Relaxed crystal structures

LiAgHgSnS4 (I-4), relaxed in r2SCAN:
{"group": "I-4", "cell": {"a": 5.814, "c": 11.262}, "sites": [["Ag", "2a", 0, 0, 0], ["Li", "2c", 0, 0.5, 0.25], ["Hg", "2d", 0, 0.5, 0.75], ["Sn", "2b", 0, 0, 0.5], ["S", "8g", 0.2507, 0.2716, 0.1245]]}

HgSnSCl2 (Cmcm), relaxed in r2SCAN:
{"group": "Cmcm", "cell": {"a": 4.348, "b": 13.565, "c": 8.644}, "sites": [["Hg", "4a", 0, 0, 0], ["Sn", "4c", 0, 0.2838, 0.25], ["S", "4c", 0, 0.9165, 0.25], ["Cl", "8f", 0, 0.649, 0.0552]]}

Sr3HgSnS4F4 (C2221), relaxed in r2SCAN:
{"group": "C222_1", "cell": {"a": 34.246, "b": 5.75, "c": 5.754}, "sites": [["Sr", "4b", 0, 0.2493, 0.25], ["Sr", "8c", 0.0839, 0.2496, 0.7507], ["F", "4a", 0.0409, 0, 0], ["F", "4a", 0.9576, 0, 0], ["F", "4a", 0.5417, 0, 0], ["F", "4a", 0.4563, 0, 0], ["Sn", "4a", 0.17, 0, 0], ["Hg", "4a", 0.75, 0, 0], ["S", "8c", 0.125, 0.2278, 0.2276], ["S", "8c", 0.2045, 0.2592, 0.7409]]}

Ba3HgSnSe2S2F4 (C2221), relaxed in r2SCAN:
{"group": "C222_1", "cell": {"a": 34.904, "b": 6.118, "c": 6.123}, "sites": [["Ba", "4b", 0, 0.2475, 0.25], ["Ba", "8c", 0.0887, 0.2541, 0.7467], ["F", "4a", 0.0437, 0, 0], ["F", "4a", 0.9551, 0, 0], ["F", "4a", 0.5444, 0, 0], ["F", "4a", 0.4549, 0, 0], ["Sn", "4a", 0.1721, 0, 0], ["Hg", "4a", 0.7502, 0, 0], ["S", "8c", 0.1297, 0.2198, 0.22], ["Se", "8c", 0.2046, 0.2645, 0.7363]]}

Li2Cu2HgZnSn2S8 (P-4), relaxed in r2SCAN:
{"group": "P-4", "cell": {"a": 5.587, "c": 10.93}, "sites": [["Hg", "1a", 0, 0, 0], ["Cu", "1c", 0.5, 0.5, 0], ["Cu", "1b", 0, 0, 0.5], ["Zn", "1d", 0.5, 0.5, 0.5], ["Sn", "2g", 0, 0.5, 0.2562], ["Li", "2g", 0, 0.5, 0.7424], ["S", "4h", 0.2695, 0.2695, 0.1285], ["S", "4h", 0.245, 0.7526, 0.3861]]}

Li2Cu2HgZnSnSiS8 (P2), relaxed in r2SCAN:
{"group": "P2", "cell": {"a": 5.571, "b": 10.573, "c": 5.527, "beta": 89.79}, "sites": [["Hg", "1a", 0, 0, 0], ["Cu", "1d", 0.5, -0.003, 0.5], ["Cu", "1a", 0, 0.5212, 0], ["Zn", "1d", 0.5, 0.5209, 0.5], ["Sn", "1b", 0, 0.2655, 0.5], ["Li", "1c", 0.5, 0.2683, 0], ["Si", "1c", 0.5, 0.7526, 0], ["Li", "1b", 0, 0.7524, 0.5], ["S", "2e", 0.27, 0.1319, 0.2707], ["S", "2e", 0.243, 0.4018, 0.7511], ["S", "2e", 0.2685, 0.639, 0.2228], ["S", "2e", 0.2911, 0.8641, 0.7559]]}

Li3CuHgZnSnSiS8 (P2), relaxed in r2SCAN:
{"group": "P2", "cell": {"a": 5.654, "b": 10.556, "c": 5.553, "beta": 89.84}, "sites": [["Hg", "1a", 0, 0, 0], ["Cu", "1d", 0.5, -0.0023, 0.5], ["Li", "1a", 0, 0.5212, 0], ["Zn", "1d", 0.5, 0.5207, 0.5], ["Sn", "1b", 0, 0.2642, 0.5], ["Li", "1c", 0.5, 0.2649, 0], ["Si", "1c", 0.5, 0.7552, 0], ["Li", "1b", 0, 0.7565, 0.5], ["S", "2e", 0.2664, 0.1308, 0.272], ["S", "2e", 0.2492, 0.3976, 0.7437], ["S", "2e", 0.2771, 0.643, 0.2275], ["S", "2e", 0.2914, 0.8669, 0.7583]]}

Li3CuHgZnSnSiS8 (P1), relaxed in r2SCAN:
{"group": "P1", "cell": {"a": 7.948, "b": 6.611, "c": 6.318, "alpha": 90.42, "beta": 90.14, "gamma": 90.27}, "sites": [["Sn", "1a", 0, 0.833, 0], ["Li", "1a", 0.4884, 0.8584, -0.013], ["Zn", "1a", 0.2498, 0.3333, -0.0074], ["Li", "1a", 0.7357, 0.3249, -0.0108], ["Si", "1a", 0.4803, 0.1802, 0.4887], ["Li", "1a", -0.0034, 0.1737, 0.495], ["Cu", "1a", 0.2457, 0.6688, 0.5037], ["Hg", "1a", 0.7201, 0.6793, 0.4882], ["S", "1a", 0.0079, 0.8215, 0.3813], ["S", "1a", 0.4607, 0.8748, 0.3726], ["S", "1a", 0.2667, 0.3419, 0.3683], ["S", "1a", 0.7108, 0.303, 0.3748], ["S", "1a", 0.483, 0.1892, 0.8276], ["S", "1a", 0.0008, 0.178, 0.882], ["S", "1a", 0.2459, 0.6633, 0.864], ["S", "1a", 0.7406, 0.6757, 0.8965]]}

Li3CuHgZnSnSiS8 (P1), relaxed in r2SCAN:
{"group": "P1", "cell": {"a": 7.687, "b": 6.77, "c": 6.321, "alpha": 89.96, "beta": 90.08, "gamma": 90.05}, "sites": [["Sn", "1a", 0, 0.833, 0], ["Zn", "1a", 0.5059, 0.8551, -0.0167], ["Li", "1a", 0.2718, 0.3336, -0.0122], ["Cu", "1a", 0.7377, 0.3326, -0.0081], ["Si", "1a", 0.5082, 0.1687, 0.4801], ["Hg", "1a", 0.0051, 0.1606, 0.4998], ["Li", "1a", 0.2737, 0.6725, 0.4917], ["Li", "1a", 0.7346, 0.6672, 0.4933], ["S", "1a", 0.003, 0.8008, 0.3775], ["S", "1a", 0.5058, 0.8764, 0.3566], ["S", "1a", 0.2875, 0.3307, 0.3732], ["S", "1a", 0.7254, 0.3304, 0.3581], ["S", "1a", 0.515, 0.1663, 0.8222], ["S", "1a", 0.9955, 0.1786, 0.9041], ["S", "1a", 0.2611, 0.6752, 0.8721], ["S", "1a", 0.7434, 0.6572, 0.8769]]}
